Relaxed structures from a DFT study of C at the coincidence interface of Mo(110) with N-terminated WC-type TaN(0001)

They can include metastable forms and reference structures, such as a clean host or a free molecule. Learned potentials proposed many of the starting structures, and made any amorphous part.

A slab (CMo89N56Ta42), relaxed in r2SCAN with the first 43 atoms held:
188
Lattice="0 7.7175 0 -13.6428 0 0 0 0 34.03" pbc="T T F"
Ta -7.311 0.34 13.397
Ta -13.247 1.516 13.412
Ta -2.503 2.002 13.376
Ta -5.38 2.527 13.371
Ta -8.296 3.112 13.43
Ta -0.578 4.255 13.393
Ta -3.467 4.739 13.373
Ta -6.343 5.292 13.394
Ta -12.262 6.477 13.447
Ta -1.54 6.986 13.381
Ta -4.421 7.488 13.366
Ta -10.272 0.92 13.471
Ta -11.268 3.704 13.487
Ta -9.288 5.874 13.455
N -6.949 1.996 14.668
N -7.91 4.771 14.691
N -5.987 6.945 14.685
N -8.869 7.511 14.684
N -12.034 0.483 14.808
N -1.248 0.929 14.797
N -4.09 1.382 14.767
N -9.873 2.564 14.752
N -13.005 3.226 14.801
N -2.207 3.646 14.785
N -5.044 4.138 14.751
N -0.305 5.943 14.792
N -3.147 6.373 14.777
N -10.993 5.407 14.867
Mo -2.553 1.939 16.229
Mo -5.4 2.187 16.242
Mo -0.736 4.326 16.245
Mo -3.5 4.634 16.224
Mo -1.613 6.983 16.233
Mo -4.436 7.294 16.222
Mo -13.432 1.659 16.27
Mo -9.119 4.539 16.331
Mo -6.352 4.677 16.347
Mo -12.505 6.724 16.314
Mo -10.798 1.793 16.408
Mo -8.129 2.03 16.39
Mo -9.86 7.12 16.394
Mo -7.203 7.239 16.376
Mo -11.783 4.179 16.456
N -1.131 0.949 6.517
N -4.055 1.506 6.498
N -6.982 2.056 6.526
N -12.826 3.148 6.547
N -2.104 3.708 6.507
N -5.031 4.263 6.503
N -7.956 4.809 6.543
N -0.157 5.907 6.531
N -3.079 6.466 6.5
N -6.007 7.019 6.512
N -11.853 0.388 6.557
N -9.904 2.596 6.564
N -10.878 5.349 6.565
N -8.931 7.561 6.554
Ta -2.457 2.037 7.53
Ta -5.387 2.59 7.528
Ta -3.432 4.795 7.524
Ta -6.365 5.344 7.542
Ta -1.482 6.996 7.541
Ta -4.41 7.551 7.521
Ta -7.344 0.38 7.557
Ta -10.271 0.921 7.598
Ta -13.181 1.476 7.572
Ta -8.321 3.133 7.576
Ta -11.241 3.676 7.6
Ta -0.509 4.236 7.557
Ta -9.297 5.885 7.591
Ta -12.211 6.433 7.588
N -1.173 0.915 9.124
N -4.11 1.458 9.104
N -7.05 2.009 9.132
N -2.151 3.668 9.113
N -5.091 4.213 9.109
N -8.026 4.767 9.15
N -0.197 5.879 9.14
N -3.129 6.421 9.106
N -6.071 6.968 9.118
N -11.9 0.367 9.166
N -9.968 2.568 9.173
N -12.867 3.125 9.156
N -10.934 5.325 9.175
N -8.999 7.526 9.162
Ta -7.361 0.352 10.521
Ta -13.203 1.473 10.536
Ta -2.483 2.011 10.494
Ta -5.409 2.554 10.493
Ta -8.336 3.112 10.542
Ta -0.533 4.226 10.519
Ta -3.458 4.762 10.489
Ta -6.385 5.311 10.509
Ta -1.508 6.977 10.504
Ta -4.433 7.515 10.487
Ta -10.284 0.916 10.566
Ta -11.256 3.676 10.572
Ta -9.31 5.872 10.559
Ta -12.229 6.434 10.555
N -4.101 1.441 11.929
N -2.164 3.663 11.944
N -5.073 4.196 11.937
N -3.132 6.407 11.933
N -6.044 6.954 11.939
N -11.914 0.385 12.007
N -1.191 0.92 11.956
N -7.022 2.002 11.95
N -9.959 2.572 12.016
N -12.885 3.145 11.994
N -8.001 4.765 11.974
N -10.94 5.336 12.027
N -0.218 5.894 11.973
N -8.981 7.523 11.99
Mo -0.847 0.584 18.5
Mo -6.307 0.712 18.497
Mo -3.576 0.687 18.473
Mo -1.766 3.199 18.492
Mo -7.242 3.283 18.495
Mo -4.484 3.279 18.483
Mo -13.587 5.703 18.541
Mo -8.165 5.83 18.529
Mo -2.666 5.805 18.478
Mo -5.402 5.856 18.478
Mo -11.801 0.551 18.595
Mo -9.063 0.66 18.605
Mo -12.706 3.112 18.618
Mo -9.971 3.196 18.628
Mo -10.877 5.73 18.611
Mo -2.692 1.948 20.734
Mo -5.417 1.983 20.734
Mo -3.606 4.541 20.727
Mo -4.504 7.119 20.732
Mo -1.785 7.082 20.736
Mo -13.614 1.924 20.771
Mo -10.864 1.918 20.823
Mo -8.124 1.948 20.799
Mo -11.792 4.493 20.811
Mo -9.034 4.504 20.797
Mo -0.883 4.506 20.758
Mo -6.324 4.552 20.758
Mo -12.701 7.064 20.785
Mo -9.946 7.069 20.808
Mo -7.22 7.102 20.774
Mo -3.604 0.647 22.947
Mo -11.794 0.648 23.006
Mo -9.042 0.647 23.026
Mo -6.33 0.647 22.998
Mo -0.883 0.646 22.983
Mo -12.707 3.217 23.002
Mo -9.965 3.236 23.013
Mo -7.225 3.229 23.012
Mo -4.512 3.224 22.966
Mo -1.796 3.219 22.973
Mo -13.618 5.79 22.989
Mo -10.868 5.793 23.019
Mo -8.135 5.803 23.036
Mo -5.438 5.788 22.991
Mo -2.693 5.791 22.96
Mo -4.464 7.043 25.149
Mo -13.615 1.937 25.241
Mo -10.886 1.948 25.248
Mo -5.41 1.907 25.196
Mo -2.692 1.931 25.219
Mo -8.173 1.972 25.199
Mo -11.798 4.516 25.231
Mo -3.612 4.49 25.217
Mo -0.886 4.501 25.233
Mo -12.707 7.079 25.235
Mo -9.982 7.095 25.243
Mo -1.777 7.084 25.214
Mo -9.026 4.526 25.283
Mo -6.318 4.505 25.291
Mo -7.228 7.123 25.351
C -5.689 0.168 26.804
Mo -3.671 0.669 27.322
Mo -5.417 5.836 27.33
Mo -2.688 5.807 27.335
Mo -11.81 0.62 27.381
Mo -9.177 0.621 27.361
Mo -0.889 0.655 27.358
Mo -6.771 1.756 27.415
Mo -12.693 3.222 27.366
Mo -10.033 3.224 27.356
Mo -1.81 3.214 27.375
Mo -4.443 3.271 27.352
Mo -13.626 5.781 27.368
Mo -10.9 5.765 27.37
Mo -8.25 5.786 27.386
